Relaxed surfaces of CaIn2P2 (P63/mmc)

Miller indices refer to the conventional cell with roughly a = 4.0 Å, c = 17.4 Å. A slab's termination, or an adsorbate's site, needn't be the most stable one. Unless it was free, the lattice is the bulk crystal's, which may come from another functional.

A (10-10) slab (6 Ca, 12 In and 12 P atoms), relaxed in r2SCAN:
30
Lattice="4.0485 0 0 0 17.4786 0 0 0 26.7069" pbc="T T F"
In 2.024 2.981 8.044
In 2.024 5.758 8.044
P 0 1.583 8.566
P 0 7.156 8.566
Ca 2.024 8.907 10.003
Ca 2.024 17.311 10.003
In 0 2.951 10.993
In 0 5.788 10.993
P 0 10.516 11.042
P 0 15.702 11.042
P 2.024 1.833 12.129
P 2.024 6.906 12.129
In 2.024 11.711 12.113
In 2.024 14.506 12.113
Ca 0 0 13.353
Ca 0 8.739 13.353
In 2.024 2.972 14.594
In 2.024 5.767 14.594
P 2.024 10.573 14.577
P 2.024 15.645 14.577
P 0 1.777 15.665
P 0 6.962 15.665
In 0 11.691 15.714
In 0 14.527 15.714
Ca 2.024 0.167 16.704
Ca 2.024 8.572 16.704
P 0 10.322 18.141
P 0 15.896 18.141
In 2.024 11.72 18.662
In 2.024 14.497 18.662

A (10-10) slab (12 Ca, 24 In and 24 P atoms), relaxed in HSE06+D4 with the first 48 atoms held:
60
Lattice="8.0969 0 0 0 17.4786 0 0 0 26.7069" pbc="T T F"
In 2.024 2.981 6.794
In 6.073 2.981 6.794
In 2.024 5.758 6.794
In 6.073 5.758 6.794
P 0 1.583 7.316
P 4.048 1.583 7.316
P 0 7.156 7.316
P 4.048 7.156 7.316
Ca 2.024 8.907 8.753
Ca 6.073 8.907 8.753
Ca 2.024 17.311 8.753
Ca 6.073 17.311 8.753
In 0 2.951 9.743
In 4.048 2.951 9.743
In 0 5.788 9.743
In 4.048 5.788 9.743
P 0 10.516 9.792
P 4.048 10.516 9.792
P 0 15.702 9.792
P 4.048 15.702 9.792
P 2.024 1.833 10.879
P 6.073 1.833 10.879
P 2.024 6.906 10.879
P 6.073 6.906 10.879
In 2.024 11.711 10.863
In 6.073 11.711 10.863
In 2.024 14.506 10.863
In 6.073 14.506 10.863
Ca 0 0 12.103
Ca 4.048 0 12.103
Ca 0 8.739 12.103
Ca 4.048 8.739 12.103
In 2.024 2.972 13.344
In 6.073 2.972 13.344
In 2.024 5.767 13.344
In 6.073 5.767 13.344
P 2.024 10.573 13.327
P 6.073 10.573 13.327
P 2.024 15.645 13.327
P 6.073 15.645 13.327
P 0 1.777 14.415
P 4.048 1.777 14.415
P 0 6.962 14.415
P 4.048 6.962 14.415
In 0 11.691 14.464
In 4.048 11.691 14.464
In 0 14.527 14.464
In 4.048 14.527 14.464
Ca 2.024 0.182 15.416
Ca 6.073 0.182 15.416
Ca 2.024 8.557 15.416
Ca 6.073 8.557 15.416
P 0 10.318 16.86
P 4.048 10.318 16.86
P 0 15.899 16.86
P 4.048 15.899 16.86
In 2.024 11.727 17.312
In 6.073 11.727 17.312
In 2.024 14.491 17.312
In 6.073 14.491 17.312

A (10-10) slab with H added as an adsorbate (12 Ca, 1 H, 24 In and 24 P atoms), relaxed in HSE06+D4 with the first 48 atoms held:
61
Lattice="8.0969 0 0 0 17.4786 0 0 0 26.7069" pbc="T T F"
In 2.024 2.981 6.794
In 6.073 2.981 6.794
In 2.024 5.758 6.794
In 6.073 5.758 6.794
P 0 1.583 7.316
P 4.048 1.583 7.316
P 0 7.156 7.316
P 4.048 7.156 7.316
Ca 2.024 8.907 8.753
Ca 6.073 8.907 8.753
Ca 2.024 17.311 8.753
Ca 6.073 17.311 8.753
In 0 2.951 9.743
In 4.048 2.951 9.743
In 0 5.788 9.743
In 4.048 5.788 9.743
P 0 10.516 9.792
P 4.048 10.516 9.792
P 0 15.702 9.792
P 4.048 15.702 9.792
P 2.024 1.833 10.879
P 6.073 1.833 10.879
P 2.024 6.906 10.879
P 6.073 6.906 10.879
In 2.024 11.711 10.863
In 6.073 11.711 10.863
In 2.024 14.506 10.863
In 6.073 14.506 10.863
Ca 0 0 12.103
Ca 4.048 0 12.103
Ca 0 8.739 12.103
Ca 4.048 8.739 12.103
In 2.024 2.972 13.344
In 6.073 2.972 13.344
In 2.024 5.767 13.344
In 6.073 5.767 13.344
P 2.024 10.573 13.327
P 6.073 10.573 13.327
P 2.024 15.645 13.327
P 6.073 15.645 13.327
P 0 1.777 14.415
P 4.048 1.777 14.415
P 0 6.962 14.415
P 4.048 6.962 14.415
In 0 11.691 14.464
In 4.048 11.691 14.464
In 0 14.527 14.464
In 4.048 14.527 14.464
Ca 2.024 0.103 15.469
Ca 6.073 0.124 15.505
Ca 2.024 8.624 15.47
Ca 6.073 8.628 15.466
P 0.027 10.387 16.814
P 4.021 10.387 16.814
P 0.02 15.818 16.768
P 4.029 15.818 16.769
In 2.024 11.936 17.329
In 6.073 11.738 17.359
In 6.073 14.528 17.388
In 2.024 14.688 17.961
H 2.024 15.008 19.667
